Relaxed structures from a DFT study of these cases:
- an O vacancy with added H near the interface of amorphous SiO2 on amorphous InGaZnO4 (model 2)
- an O vacancy near the interface of amorphous SiO2 on amorphous InGaZnO4 (model 2)

They can include metastable forms and reference structures, such as a clean host or a free molecule. Learned potentials proposed many of the starting structures, and made any amorphous part.

A periodic cell (Ga20HIn20O149Si35Zn20, net moment 1 μB), relaxed in r2SCAN:
245
Lattice="11 0 0 0 11 0 0 0 26.7144" pbc="T T T"
O 4.79 3.076 0.029
In 10.931 8.98 0.024
O 7.015 1.444 0.18
In 8.411 5.843 0.15
O 3.392 9.004 0.192
Zn 9.027 1.162 0.263
O 7.247 3.97 0.568
Zn 10.671 3.549 0.681
O 6.686 6.952 0.738
Zn 5.862 0.249 1.05
O 6.663 9.499 1.008
O 9.711 10.507 0.973
Ga 2.463 10.504 1.103
O 9.643 7.737 1.229
Zn 2.563 7.519 1.254
O 3.93 6.274 1.737
O 4.163 0.04 1.787
O 9.514 2.396 1.848
Zn 2.298 2.538 1.762
O 1.329 9.163 1.81
O 0.989 4.075 2.059
O 9.064 5.312 2.141
O 1.57 0.833 2.171
In 8.44 9.219 2.244
Zn 10.66 6.565 2.374
Zn 10.527 0.699 2.47
In 7.864 3.438 2.615
In 5.704 6.679 2.602
O 1.446 6.83 2.948
O 3.507 3.325 2.963
In 2.817 5.243 3.213
O 6.561 1.983 3.347
O 7.454 7.643 3.468
Ga 4.518 10.263 3.455
O 8.907 10.797 3.534
Ga 1.58 8.59 3.646
O 6.725 5.073 3.66
O 3.479 8.768 3.72
In 0.026 3.598 3.83
O 6.316 10.193 3.784
Ga 8.464 5.98 3.877
Zn 4.783 2.397 4.026
Zn 1.885 0.824 4.289
O 0.135 1.629 4.284
Ga 7.326 0.665 4.435
O 9.115 4.073 4.44
O 4.417 6.266 4.434
O 10.041 6.75 4.444
O 3.825 0.629 4.492
O 0.873 10.01 4.632
O 1.519 4.64 5.096
Zn 6.859 8.689 5.124
Zn 10.048 0.079 5.166
Ga 5.702 5.149 5.349
Ga 3.687 7.722 5.464
O 8.602 1.344 5.643
O 4.539 3.647 5.597
O 1.762 7.776 5.552
O 5.003 9.012 5.975
In 0.225 6.332 6.137
O 6.641 6.734 6.137
O 8.292 9.569 6.11
O 6.152 0.967 6.237
Ga 2.743 3.615 6.151
O 2.346 1.796 6.301
In 9.014 3.242 6.435
O 7.013 4.226 6.427
In 4.276 0.078 6.511
Ga 1.062 9.479 6.476
O 3.96 6.67 7.035
O 10.959 10.97 6.951
O 9.534 5.309 7.139
Zn 7.839 0.381 7.291
Zn 6.133 2.681 7.276
Ga 7.717 5.792 7.342
O 2.667 9.882 7.266
Ga 0.873 1.478 7.433
O 10.874 3.017 7.43
Zn 5.548 7.747 7.493
O 10.849 8.314 7.456
Ga 9.03 8.832 7.59
O 2.79 4.11 7.913
O 8.037 2.261 8.138
O 1.059 6.095 8.189
Ga 2.964 5.949 8.373
O 8.186 7.4 8.382
O 4.409 0.615 8.584
Zn 0.01 4.498 8.684
O 8.364 10.127 8.792
Zn 3.33 2.5 8.881
O 5.393 3.057 9.011
O 1.655 1.433 9.105
O 7.194 5.227 9.089
O 5.41 8.73 9.061
Ga 0.661 7.811 9.233
In 3.532 9.708 9.169
O 2.574 7.739 9.55
Ga 8.61 2.692 9.812
O 4.167 5.747 9.815
Ga 8.721 6.16 9.828
Ga 5.649 4.634 9.932
O 0.514 9.57 10.04
Zn 9.843 10.564 10.007
O 9.964 1.498 10.195
O 9.506 4.373 10.158
O 10.333 7.061 10.245
In 7.038 8.926 10.301
In 5.269 1.321 10.426
Ga 0.696 1.996 10.547
O 1.062 3.816 10.843
O 3.693 2.634 10.864
O 7.356 2.146 11.086
Ga 3.715 7.085 11.128
O 3.509 10.599 11.053
O 7.9 7.109 11.198
O 6.114 10.613 11.309
O 8.752 9.721 11.516
Ga 2.757 3.921 11.676
In 1.584 10.127 11.744
O 5.902 4.74 11.766
Zn 10.604 4.667 11.927
O 5.327 7.858 11.86
O 0.937 1.111 12.125
O 3.005 5.697 12.246
In 9.686 7.94 12.255
O 2.732 8.278 12.277
In 7.676 0.394 12.411
Zn 6.926 3.376 12.652
In 4.425 9.645 12.744
In 6.717 6.408 12.785
O 10.816 6.297 12.857
Zn 1.492 7.064 13.19
O 0.338 9.065 13.314
O 6.251 1.803 13.473
O 2.627 3.445 13.454
O 8.109 4.698 13.508
O 10.366 3.404 13.588
O 2.473 10.511 13.797
O 8.981 0.652 13.883
In 1.023 2.097 13.934
O 8.214 7.56 13.857
O 5.621 10.453 14.193
In 3.511 5.119 14.267
O 5.329 6.259 14.428
Si 9.197 4.043 14.547
Si 1.175 9.87 14.491
Si 5.666 0.97 14.744
O 0.207 0.089 15.004
O 2.223 6.54 15.103
O 4.227 1.576 15.19
Si 9.567 10.951 15.175
O 8.326 2.998 15.437
Si 8.237 8.074 15.392
O 9.083 9.438 15.403
O 4.078 8.283 15.618
O 9.9 4.971 15.69
Si 5.352 7.287 15.72
O 1.743 2.482 15.779
O 6.67 8.178 15.825
O 1.482 8.944 15.769
O 6.636 1.109 16.049
Si 3.282 2.461 16.133
O 3.977 4.042 16.142
Si 2.577 7.808 16.073
O 9.227 0.768 16.52
Si 8.012 1.83 16.506
O 8.893 7.155 16.535
Si 9.51 5.76 17.047
O 5.133 6.29 16.978
Si 4.729 4.798 17.435
O 3.407 2.045 17.678
O 2.621 7.584 17.658
O 6.028 3.987 17.845
O 7.968 2.386 18.018
O 8.435 4.989 17.986
O 10.787 6.062 17.997
O 1.041 0.816 18.272
Si 7.478 3.819 18.551
O 3.723 4.849 18.672
Si 2.259 1.799 18.778
O 10.416 9.656 18.8
Si 2.626 7.914 19.242
Si 0.053 0.067 19.316
O 1.559 3.156 19.295
Si 10.944 6.438 19.576
O 2.957 9.453 19.579
O 1.21 7.408 19.806
O 9.847 0.999 19.913
Si 9.364 8.925 19.873
O 3.099 1.07 19.959
O 3.75 7.065 20.019
O 9.682 7.335 20.072
O 7.381 3.826 20.163
Si 3.86 5.469 20.175
O 0.134 5.064 20.425
O 0.98 10.75 20.63
Si 2.588 10.672 20.588
Si 1.323 3.98 20.667
O 5.304 5.234 20.794
O 2.684 4.787 21.042
Si 9.309 0.433 21.349
O 9.598 9.799 21.266
Si 6.516 4.391 21.421
H 7.305 8.948 21.407
O 7.697 0.476 21.57
O 1.009 2.906 21.827
O 3.149 10.561 22.068
O 5.836 3.193 22.281
O 7.397 5.351 22.34
Si 7.178 10.088 22.31
O 10.076 1.206 22.535
O 5.611 10.056 22.635
Si 0.243 2.191 23.056
Si 4.274 10.713 23.198
O 8.28 7.66 23.332
O 9.742 5.648 23.486
O 4.658 1.221 23.615
Si 8.179 6.06 23.569
Si 5.266 2.71 23.699
O 8.033 10.109 23.713
O 1.247 1.368 24.046
O 10.625 3.337 23.986
O 3.992 3.562 24.285
O 1.156 5.515 24.37
Si 8.759 8.809 24.376
Si 10.674 4.857 24.502
O 3.694 9.926 24.471
O 6.473 2.862 24.788
O 3.161 7.293 24.846
O 10.296 8.976 24.775
O 7.565 5.702 24.992
Si 3.884 8.64 25.419
Si 2.082 6.242 25.478
O 5.48 8.379 25.494
Si 1.164 1.325 25.673
Si 3.509 3.544 25.829
O 8.049 8.452 25.812
O 10.186 4.886 26.069
O 2.885 4.981 26.192
O 1.488 10.849 26.243
O 10.774 1.888 26.268
O 2.36 2.402 26.25
Si 6.402 2.905 26.412
O 1.221 7.066 26.576
Si 6.647 8.326 26.582

A periodic cell (Ga20HIn20O149Si35Zn20, charge -2, net moment 1 μB), relaxed in r2SCAN:
245
Lattice="11 0 0 0 11 0 0 0 26.7144" pbc="T T T"
In 10.95 8.981 0.02
Zn 9.012 1.133 0.241
O 7.021 1.449 0.157
In 8.398 5.877 0.163
O 3.371 9.002 0.173
O 7.216 3.994 0.542
Zn 10.646 3.538 0.68
O 6.688 7.035 0.732
O 6.705 9.599 1.028
O 9.732 10.495 0.965
Ga 2.485 10.514 1.099
O 9.648 7.704 1.182
Zn 2.555 7.521 1.259
Zn 6.019 0.418 1.439
O 3.921 6.272 1.719
O 4.179 0.018 1.796
O 9.475 2.371 1.803
Zn 2.277 2.538 1.789
O 1.333 9.166 1.793
O 0.966 4.055 2.051
O 9.037 5.296 2.125
O 1.562 0.83 2.151
In 8.463 9.182 2.246
Zn 10.638 6.534 2.38
Zn 10.511 0.705 2.46
In 7.837 3.415 2.587
In 5.691 6.68 2.594
O 3.566 3.343 2.879
O 1.432 6.822 2.923
O 6.513 1.839 3.17
In 2.818 5.236 3.209
O 7.45 7.618 3.466
Ga 4.471 10.222 3.46
O 8.879 10.782 3.521
O 6.689 5.035 3.636
Ga 1.548 8.575 3.641
O 3.447 8.728 3.71
O 6.278 10.161 3.777
In 0.022 3.617 3.864
Ga 8.441 5.947 3.879
Zn 4.756 2.359 3.991
O 0.107 1.622 4.25
Zn 1.854 0.807 4.292
Ga 7.295 0.625 4.433
O 9.064 4.049 4.415
O 4.403 6.251 4.436
O 10.028 6.725 4.422
O 3.795 0.613 4.481
O 0.841 10.002 4.622
O 1.551 4.631 5.082
Zn 6.838 8.656 5.124
Zn 10.027 0.08 5.153
Ga 5.687 5.127 5.338
Ga 3.663 7.7 5.467
O 1.742 7.773 5.543
O 8.572 1.347 5.611
O 4.542 3.599 5.567
O 4.975 8.998 5.97
Ga 2.748 3.589 6.143
In 0.217 6.316 6.128
O 6.624 6.726 6.136
O 8.261 9.565 6.106
O 6.132 0.961 6.196
O 2.321 1.773 6.29
In 8.993 3.237 6.427
O 6.988 4.219 6.436
In 4.25 0.07 6.503
Ga 1.036 9.468 6.473
O 10.93 10.964 6.945
O 3.942 6.657 7.044
O 9.508 5.3 7.155
Zn 7.819 0.376 7.275
Zn 6.104 2.667 7.272
O 2.638 9.878 7.266
Ga 0.856 1.467 7.436
O 10.855 3.005 7.424
Ga 7.69 5.786 7.355
Zn 5.524 7.744 7.498
O 10.834 8.302 7.46
Ga 9.017 8.826 7.58
O 2.803 4.083 7.904
O 8.022 2.246 8.128
O 1.056 6.084 8.206
Ga 2.955 5.917 8.38
O 8.166 7.405 8.399
O 4.397 0.611 8.575
Zn 10.967 4.505 8.656
O 8.362 10.131 8.784
Zn 3.326 2.48 8.886
O 5.396 3.039 9.025
O 1.637 1.426 9.111
O 7.181 5.226 9.111
O 5.394 8.728 9.071
Ga 0.662 7.8 9.236
In 3.509 9.705 9.167
O 2.576 7.729 9.574
Ga 8.601 2.696 9.798
O 4.148 5.718 9.834
Ga 8.716 6.159 9.834
Ga 5.638 4.617 9.948
O 0.538 9.567 10.037
Zn 9.871 10.557 9.968
O 9.945 1.493 10.209
O 9.498 4.372 10.168
O 10.333 7.058 10.262
In 7.056 8.929 10.274
In 5.253 1.293 10.434
Ga 0.679 2.001 10.55
O 3.681 2.628 10.873
O 1.053 3.809 10.881
O 7.362 2.158 11.095
Ga 3.704 7.094 11.122
O 3.523 10.618 11.059
O 7.905 7.111 11.215
O 6.139 10.595 11.343
O 8.792 9.728 11.506
Ga 2.759 3.931 11.675
O 5.878 4.734 11.797
In 1.595 10.134 11.752
Zn 10.599 4.679 11.925
O 5.318 7.834 11.873
O 0.913 1.107 12.131
O 2.978 5.716 12.25
In 9.694 7.943 12.253
O 2.738 8.302 12.302
In 7.752 0.419 12.359
Zn 6.911 3.367 12.659
In 4.468 9.653 12.719
In 6.715 6.41 12.786
O 10.807 6.295 12.889
Zn 1.486 7.079 13.18
O 0.342 9.067 13.351
O 6.289 1.771 13.49
O 2.652 3.454 13.466
O 10.363 3.384 13.608
O 8.094 4.683 13.551
O 2.455 10.561 13.82
O 8.942 0.62 13.943
In 1.052 2.098 13.927
O 8.214 7.566 13.88
In 3.53 5.149 14.246
O 5.567 10.433 14.258
O 5.347 6.282 14.462
Si 1.178 9.889 14.51
Si 9.199 4.024 14.562
Si 5.675 0.957 14.752
O 0.2 0.092 15.048
O 2.233 6.551 15.117
O 4.251 1.616 15.192
Si 9.567 10.933 15.217
Si 8.243 8.068 15.412
O 8.342 2.989 15.484
O 9.117 9.412 15.469
O 9.917 4.952 15.706
Si 5.367 7.308 15.748
O 4.089 8.296 15.672
O 1.753 2.497 15.787
O 1.502 8.969 15.796
O 6.683 8.199 15.866
O 6.629 1.098 16.076
Si 3.296 2.491 16.123
Si 2.581 7.816 16.082
O 3.985 4.072 16.155
Si 8.007 1.81 16.529
O 9.218 0.744 16.57
O 8.874 7.124 16.557
O 5.162 6.31 17.015
Si 9.522 5.742 17.052
Si 4.742 4.816 17.441
O 3.422 2.065 17.673
O 2.607 7.566 17.671
O 6.038 4.001 17.861
O 7.948 2.365 18.047
O 8.47 4.96 18.012
O 10.799 6.068 18.002
O 1.048 0.83 18.259
Si 7.484 3.81 18.563
O 3.736 4.861 18.683
Si 2.266 1.816 18.758
O 10.431 9.659 18.787
Si 2.621 7.919 19.244
Si 0.059 0.076 19.297
O 1.564 3.171 19.282
Si 10.948 6.445 19.578
O 2.955 9.462 19.561
O 1.206 7.423 19.824
O 9.85 1.005 19.889
O 3.1 1.083 19.942
Si 9.372 8.934 19.856
O 3.743 7.078 20.036
O 9.682 7.343 20.067
O 7.387 3.836 20.176
Si 3.869 5.481 20.182
O 0.143 5.072 20.428
Si 2.592 10.684 20.57
O 0.984 10.763 20.614
Si 1.331 3.984 20.662
O 5.315 5.26 20.801
O 2.692 4.789 21.043
O 9.605 9.812 21.244
Si 9.303 0.445 21.326
Si 6.523 4.408 21.43
H 7.312 8.954 21.377
O 7.689 0.477 21.525
O 1.014 2.898 21.805
O 3.165 10.565 22.041
O 5.835 3.204 22.268
O 7.407 5.368 22.345
Si 7.183 10.091 22.286
O 10.059 1.233 22.505
O 5.617 10.044 22.614
Si 0.237 2.201 23.043
Si 4.282 10.708 23.184
O 8.273 7.687 23.331
O 9.75 5.682 23.485
O 4.674 1.218 23.577
Si 8.186 6.087 23.577
Si 5.269 2.71 23.689
O 8.057 10.137 23.67
O 10.624 3.366 23.947
O 1.229 1.362 24.021
O 3.987 3.555 24.257
O 1.167 5.524 24.351
Si 8.763 8.841 24.373
O 3.679 9.918 24.436
Si 10.68 4.876 24.5
O 6.481 2.867 24.762
O 3.199 7.292 24.827
O 10.304 8.989 24.757
O 7.568 5.731 24.992
Si 3.893 8.653 25.415
Si 2.105 6.249 25.459
O 5.495 8.454 25.501
Si 1.158 1.326 25.657
Si 3.506 3.537 25.809
O 8.041 8.533 25.802
O 10.181 4.888 26.055
O 10.757 1.885 26.226
O 2.345 2.414 26.203
O 2.904 4.985 26.159
O 1.503 10.857 26.225
Si 6.405 2.897 26.395
O 1.237 7.076 26.54
Si 6.652 8.432 26.609
O 4.788 3.059 26.704

A periodic cell (Ga20HIn20O149Si35Zn20, charge -1, net moment 2 μB), relaxed in r2SCAN:
245
Lattice="11 0 0 0 11 0 0 0 26.7144" pbc="T T T"
O 4.789 3.064 0.009
In 10.931 8.975 0.019
O 7.014 1.442 0.161
In 8.409 5.852 0.158
O 3.38 9.001 0.178
Zn 9.021 1.149 0.254
O 7.237 3.975 0.556
Zn 10.659 3.541 0.685
O 6.683 6.972 0.73
O 6.671 9.523 1.006
O 9.713 10.496 0.964
Zn 5.897 0.292 1.149
Ga 2.462 10.504 1.097
O 9.639 7.718 1.205
Zn 2.554 7.517 1.254
O 3.924 6.275 1.729
O 4.159 0.03 1.788
O 9.491 2.381 1.824
Zn 2.284 2.536 1.782
O 1.325 9.16 1.797
O 0.977 4.063 2.057
O 9.052 5.303 2.137
O 1.56 0.828 2.158
In 8.444 9.205 2.245
Zn 10.646 6.555 2.382
Zn 10.514 0.702 2.469
In 7.853 3.429 2.609
In 5.696 6.683 2.6
O 3.533 3.336 2.926
O 1.438 6.828 2.936
In 2.818 5.242 3.215
O 6.542 1.94 3.288
O 7.451 7.636 3.464
Ga 4.501 10.251 3.459
O 8.897 10.793 3.526
Ga 1.566 8.585 3.643
O 6.709 5.062 3.653
O 3.465 8.757 3.712
O 6.303 10.182 3.776
In 0.029 3.611 3.854
Ga 8.452 5.967 3.881
Zn 4.776 2.388 4.013
Zn 1.87 0.817 4.292
O 0.123 1.628 4.269
Ga 7.312 0.655 4.428
O 9.094 4.066 4.432
O 4.41 6.264 4.436
O 10.033 6.744 4.434
O 3.812 0.627 4.485
O 0.858 10.009 4.626
O 1.536 4.641 5.093
Zn 6.85 8.68 5.123
Zn 10.037 0.079 5.162
Ga 5.696 5.144 5.348
Ga 3.676 7.717 5.466
O 1.754 7.779 5.546
O 8.588 1.345 5.63
O 4.54 3.631 5.587
O 4.991 9.011 5.97
In 0.221 6.33 6.134
O 6.635 6.735 6.138
O 8.282 9.568 6.106
O 6.142 0.966 6.223
Ga 2.746 3.606 6.151
O 2.337 1.788 6.298
In 9.003 3.24 6.433
O 7.001 4.226 6.434
In 4.262 0.081 6.507
Ga 1.051 9.476 6.475
O 10.947 10.969 6.949
O 3.952 6.668 7.04
O 9.523 5.307 7.149
Zn 7.826 0.38 7.283
Zn 6.119 2.677 7.276
O 2.655 9.882 7.265
Ga 0.866 1.475 7.436
O 10.866 3.013 7.426
Ga 7.705 5.792 7.35
Zn 5.538 7.751 7.495
O 10.844 8.311 7.459
Ga 9.025 8.831 7.585
O 2.796 4.1 7.913
O 8.031 2.256 8.135
O 1.059 6.094 8.199
Ga 2.961 5.937 8.378
O 8.178 7.406 8.393
O 4.401 0.617 8.582
Zn 10.989 4.505 8.667
O 8.364 10.131 8.788
Zn 3.329 2.493 8.887
O 5.395 3.05 9.021
O 1.647 1.432 9.11
O 7.19 5.229 9.103
O 5.404 8.733 9.066
Ga 0.663 7.808 9.235
In 3.523 9.709 9.168
O 2.578 7.736 9.564
Ga 8.607 2.698 9.806
O 4.16 5.736 9.825
Ga 8.721 6.162 9.833
Ga 5.645 4.628 9.941
O 0.529 9.572 10.039
Zn 9.859 10.563 9.986
O 9.955 1.498 10.205
O 9.505 4.376 10.164
O 10.335 7.063 10.255
In 7.049 8.93 10.288
In 5.262 1.308 10.431
Ga 0.689 2.001 10.551
O 3.688 2.631 10.872
O 1.06 3.814 10.867
O 7.36 2.155 11.092
Ga 3.711 7.092 11.126
O 3.518 10.61 11.057
O 7.904 7.113 11.208
O 6.129 10.606 11.329
O 8.775 9.727 11.511
Ga 2.76 3.927 11.678
In 1.592 10.132 11.749
O 5.89 4.739 11.784
Zn 10.603 4.676 11.926
O 5.324 7.848 11.867
O 0.927 1.111 12.13
O 2.994 5.708 12.25
In 9.691 7.944 12.256
O 2.736 8.291 12.29
In 7.72 0.411 12.382
Zn 6.916 3.372 12.657
In 4.448 9.652 12.733
In 6.716 6.411 12.786
O 10.812 6.298 12.876
Zn 1.49 7.074 13.185
O 0.343 9.068 13.334
O 6.274 1.784 13.483
O 2.642 3.451 13.464
O 8.101 4.692 13.529
O 10.365 3.397 13.598
O 2.469 10.535 13.809
O 8.97 0.642 13.911
In 1.037 2.1 13.931
O 8.216 7.564 13.87
O 5.593 10.441 14.231
In 3.521 5.136 14.258
O 5.339 6.271 14.448
Si 1.181 9.88 14.502
Si 9.197 4.035 14.554
Si 5.673 0.962 14.75
O 0.208 0.092 15.028
O 2.229 6.547 15.112
O 4.243 1.598 15.193
Si 9.571 10.945 15.195
Si 8.242 8.073 15.403
O 9.098 9.43 15.434
O 8.333 2.995 15.459
O 4.086 8.29 15.65
O 9.906 4.963 15.698
Si 5.362 7.297 15.737
O 1.748 2.489 15.783
O 1.494 8.959 15.785
O 6.679 8.187 15.85
O 6.636 1.102 16.064
Si 3.29 2.477 16.128
O 3.98 4.059 16.15
Si 2.581 7.813 16.081
O 9.227 0.76 16.544
Si 8.012 1.822 16.517
O 8.892 7.146 16.548
Si 9.516 5.753 17.05
O 5.149 6.299 16.999
Si 4.736 4.806 17.439
O 3.413 2.056 17.676
O 2.614 7.576 17.668
O 6.032 3.99 17.852
O 7.963 2.378 18.031
O 8.448 4.98 17.997
O 10.794 6.06 18
O 1.042 0.822 18.263
Si 7.481 3.816 18.555
O 3.73 4.854 18.68
Si 2.259 1.807 18.766
O 10.422 9.655 18.79
Si 2.623 7.916 19.247
Si 0.053 0.07 19.302
O 1.557 3.163 19.287
Si 10.946 6.439 19.577
O 2.956 9.456 19.577
O 1.205 7.415 19.816
O 9.844 0.998 19.897
O 3.096 1.077 19.949
Si 9.365 8.927 19.859
O 3.743 7.068 20.032
O 9.679 7.336 20.065
O 7.383 3.829 20.168
Si 3.864 5.472 20.181
O 0.138 5.067 20.429
Si 2.586 10.68 20.581
O 0.978 10.755 20.619
Si 1.324 3.979 20.664
O 5.309 5.245 20.801
O 2.688 4.783 21.044
Si 9.303 0.433 21.333
O 9.599 9.8 21.251
Si 6.519 4.394 21.425
H 7.306 8.946 21.384
O 7.69 0.471 21.543
O 1.007 2.899 21.814
O 3.148 10.573 22.059
O 5.834 3.192 22.273
O 7.405 5.349 22.343
Si 7.175 10.084 22.291
O 10.066 1.212 22.516
O 5.606 10.045 22.608
Si 0.234 2.192 23.047
Si 4.277 10.708 23.189
O 8.272 7.668 23.324
O 9.749 5.667 23.488
O 4.675 1.212 23.604
Si 8.183 6.068 23.573
Si 5.268 2.707 23.694
O 8.033 10.116 23.688
O 1.235 1.366 24.032
O 10.61 3.345 23.961
O 3.988 3.553 24.27
O 1.161 5.504 24.361
Si 8.755 8.819 24.369
Si 10.674 4.859 24.5
O 3.69 9.915 24.451
O 6.477 2.869 24.775
O 3.169 7.287 24.83
O 10.293 8.981 24.762
O 7.569 5.713 24.993
Si 3.883 8.638 25.413
Si 2.089 6.238 25.467
O 5.481 8.393 25.489
Si 1.159 1.325 25.664
Si 3.506 3.536 25.819
O 8.04 8.478 25.8
O 10.184 4.88 26.062
O 10.765 1.887 26.246
O 2.353 2.404 26.226
O 2.896 4.98 26.175
O 1.491 10.85 26.228
Si 6.403 2.902 26.403
O 1.224 7.065 26.556
Si 6.645 8.351 26.585

A periodic cell (Ga20HIn20O149Si35Zn20, net moment 1 μB), relaxed in r2SCAN:
245
Lattice="11 0 0 0 11 0 0 0 26.7144" pbc="T T T"
O 4.783 3.099 0.059
In 8.388 5.852 0.13
In 10.949 8.96 0.059
Zn 9.026 1.156 0.242
O 7.003 1.446 0.165
O 3.374 9.036 0.152
O 7.249 3.972 0.538
Zn 10.637 3.574 0.685
O 6.678 6.961 0.745
O 6.659 9.506 1.019
O 9.719 10.508 0.966
Zn 5.868 0.262 1.076
Ga 2.464 10.528 1.102
Zn 2.585 7.54 1.248
O 9.648 7.739 1.259
O 3.932 6.288 1.746
O 4.162 0.041 1.795
O 9.494 2.389 1.832
Zn 2.27 2.561 1.777
O 1.349 9.172 1.809
O 0.955 4.099 2.068
O 9.044 5.309 2.128
O 1.56 0.843 2.183
In 8.442 9.22 2.246
Zn 10.663 6.538 2.374
Zn 10.515 0.711 2.469
In 7.853 3.438 2.603
In 5.704 6.689 2.614
O 1.445 6.841 2.947
O 3.475 3.335 2.99
In 2.812 5.261 3.223
O 6.545 1.979 3.331
O 7.453 7.644 3.477
Ga 4.51 10.265 3.463
O 8.898 10.804 3.529
Ga 1.577 8.593 3.648
O 6.715 5.07 3.659
O 3.475 8.768 3.729
O 6.308 10.193 3.791
In 0.023 3.607 3.851
Ga 8.459 5.974 3.872
Zn 4.77 2.399 4.026
Zn 1.874 0.827 4.29
O 0.122 1.635 4.289
Ga 7.314 0.669 4.432
O 9.099 4.066 4.435
O 4.412 6.269 4.442
O 10.041 6.728 4.442
O 3.815 0.631 4.497
O 0.863 10.01 4.631
O 1.513 4.646 5.109
Zn 6.852 8.689 5.131
Zn 10.037 0.077 5.165
Ga 5.697 5.147 5.351
Ga 3.679 7.724 5.473
O 8.589 1.343 5.642
O 4.534 3.645 5.603
O 1.754 7.777 5.556
O 4.998 9.011 5.985
In 0.218 6.331 6.143
O 6.632 6.732 6.14
O 8.29 9.568 6.111
O 6.141 0.967 6.237
Ga 2.738 3.615 6.156
O 2.337 1.796 6.304
In 9.003 3.239 6.436
O 7.006 4.223 6.428
In 4.267 0.076 6.514
Ga 1.052 9.476 6.476
O 10.948 10.966 6.949
O 3.95 6.668 7.04
O 9.525 5.304 7.142
Zn 7.829 0.377 7.291
Zn 6.122 2.679 7.275
Ga 7.709 5.788 7.343
O 2.657 9.879 7.267
Ga 0.863 1.474 7.433
O 10.863 3.012 7.43
Zn 5.541 7.74 7.501
O 10.839 8.309 7.455
Ga 9.021 8.829 7.593
O 2.785 4.105 7.919
O 8.027 2.254 8.139
O 1.049 6.086 8.192
Ga 2.955 5.945 8.378
O 8.176 7.396 8.384
O 4.401 0.605 8.588
Zn 10.998 4.49 8.688
O 8.35 10.121 8.794
Zn 3.321 2.489 8.881
O 5.387 3.047 9.013
O 1.645 1.423 9.105
O 7.186 5.221 9.089
O 5.398 8.718 9.072
Ga 0.65 7.803 9.232
In 3.521 9.699 9.171
O 2.563 7.728 9.55
Ga 8.598 2.68 9.815
O 4.167 5.744 9.813
Ga 8.711 6.152 9.829
Ga 5.643 4.625 9.932
O 0.503 9.563 10.035
Zn 9.829 10.554 10.012
O 9.952 1.487 10.196
O 9.492 4.362 10.162
O 10.321 7.055 10.243
In 7.028 8.919 10.306
In 5.264 1.311 10.427
Ga 0.685 1.979 10.548
O 1.045 3.799 10.846
O 3.684 2.618 10.862
O 7.346 2.13 11.093
Ga 3.712 7.071 11.13
O 3.497 10.582 11.059
O 7.889 7.099 11.199
O 6.1 10.603 11.318
O 8.738 9.711 11.52
Ga 2.741 3.898 11.673
In 1.572 10.109 11.742
O 5.896 4.725 11.767
Zn 10.581 4.641 11.932
O 5.317 7.845 11.873
O 0.926 1.094 12.127
O 3 5.672 12.241
In 9.675 7.928 12.256
O 2.718 8.257 12.274
In 7.661 0.379 12.426
Zn 6.919 3.361 12.657
In 6.71 6.392 12.785
In 4.412 9.633 12.753
O 10.796 6.277 12.851
Zn 1.487 7.017 13.158
O 0.316 9.058 13.299
O 6.242 1.795 13.492
O 2.618 3.412 13.45
O 8.101 4.68 13.516
O 10.357 3.388 13.602
O 2.458 10.486 13.802
O 8.975 0.645 13.89
In 1.011 2.073 13.94
O 8.204 7.546 13.858
O 5.617 10.442 14.2
In 3.517 5.073 14.259
O 5.325 6.22 14.429
Si 1.156 9.842 14.485
Si 9.188 4.03 14.559
Si 5.66 0.956 14.76
O 0.196 0.06 15.016
O 2.205 6.49 15.057
O 4.215 1.548 15.21
Si 9.554 10.938 15.184
Si 8.215 8.063 15.392
O 9.057 9.429 15.407
O 8.32 2.991 15.459
O 4.054 8.237 15.603
O 9.887 4.97 15.696
Si 5.339 7.254 15.716
O 1.458 8.893 15.748
O 1.729 2.452 15.787
O 6.644 8.162 15.815
Si 2.549 7.749 16.033
O 6.63 1.1 16.066
Si 3.266 2.428 16.152
O 3.962 4.009 16.156
O 9.219 0.756 16.53
Si 8.006 1.82 16.526
O 8.865 7.148 16.542
O 5.136 6.258 16.977
Si 9.488 5.755 17.052
Si 4.725 4.77 17.439
O 2.579 7.468 17.607
O 3.381 2.001 17.696
O 6.019 3.95 17.853
O 7.971 2.372 18.044
O 8.413 4.979 17.985
O 10.756 6.064 18.009
O 1.03 0.762 18.344
Si 7.468 3.808 18.566
O 3.724 4.829 18.679
Si 2.244 1.767 18.811
O 10.35 9.63 18.88
Si 2.603 7.885 19.168
O 1.563 3.141 19.305
H 7.93 8.982 19.424
O 2.954 9.441 19.39
Si 0.077 10.988 19.403
Si 10.927 6.444 19.585
O 1.19 7.427 19.78
Si 9.3 8.893 19.936
O 3.084 1.041 19.996
O 9.917 0.952 20.034
O 3.726 7.073 19.982
O 9.662 7.314 20.108
O 7.372 3.849 20.179
Si 3.862 5.483 20.166
O 0.147 5.07 20.427
Si 2.66 10.572 20.524
Si 1.335 3.987 20.666
O 1.048 10.595 20.676
O 5.313 5.292 20.78
O 2.696 4.795 21.042
O 9.454 9.751 21.329
Si 6.518 4.454 21.428
Si 9.378 0.388 21.467
O 7.822 0.71 21.79
O 1.028 2.921 21.83
O 3.436 10.301 21.887
O 5.813 3.276 22.297
O 7.406 5.441 22.318
O 10.261 1.082 22.624
O 5.899 10.152 22.841
Si 0.293 2.227 23.084
Si 4.383 10.662 23.131
Si 7.174 0.124 23.176
O 8.224 7.804 23.322
O 4.529 1.254 23.429
O 9.727 5.772 23.509
Si 8.156 6.185 23.553
Si 5.204 2.712 23.671
O 10.553 3.388 23.911
O 8.318 10.338 24.012
O 1.344 1.513 24.101
O 3.939 3.537 24.308
O 1.143 5.507 24.383
Si 8.813 8.84 24.43
O 3.729 9.919 24.397
Si 10.636 4.896 24.48
O 6.399 2.86 24.782
O 3.143 7.311 24.83
O 10.362 8.82 24.811
O 7.534 5.791 24.965
Si 3.883 8.655 25.39
Si 2.074 6.255 25.476
O 5.478 8.39 25.502
Si 1.18 1.38 25.71
O 8.058 8.462 25.839
Si 3.503 3.569 25.863
O 10.15 4.892 26.05
O 2.901 5.017 26.196
O 1.501 10.896 26.244
O 10.761 1.923 26.25
O 2.35 2.452 26.34
Si 6.382 2.908 26.406
O 1.228 7.062 26.595
Si 6.644 8.335 26.59
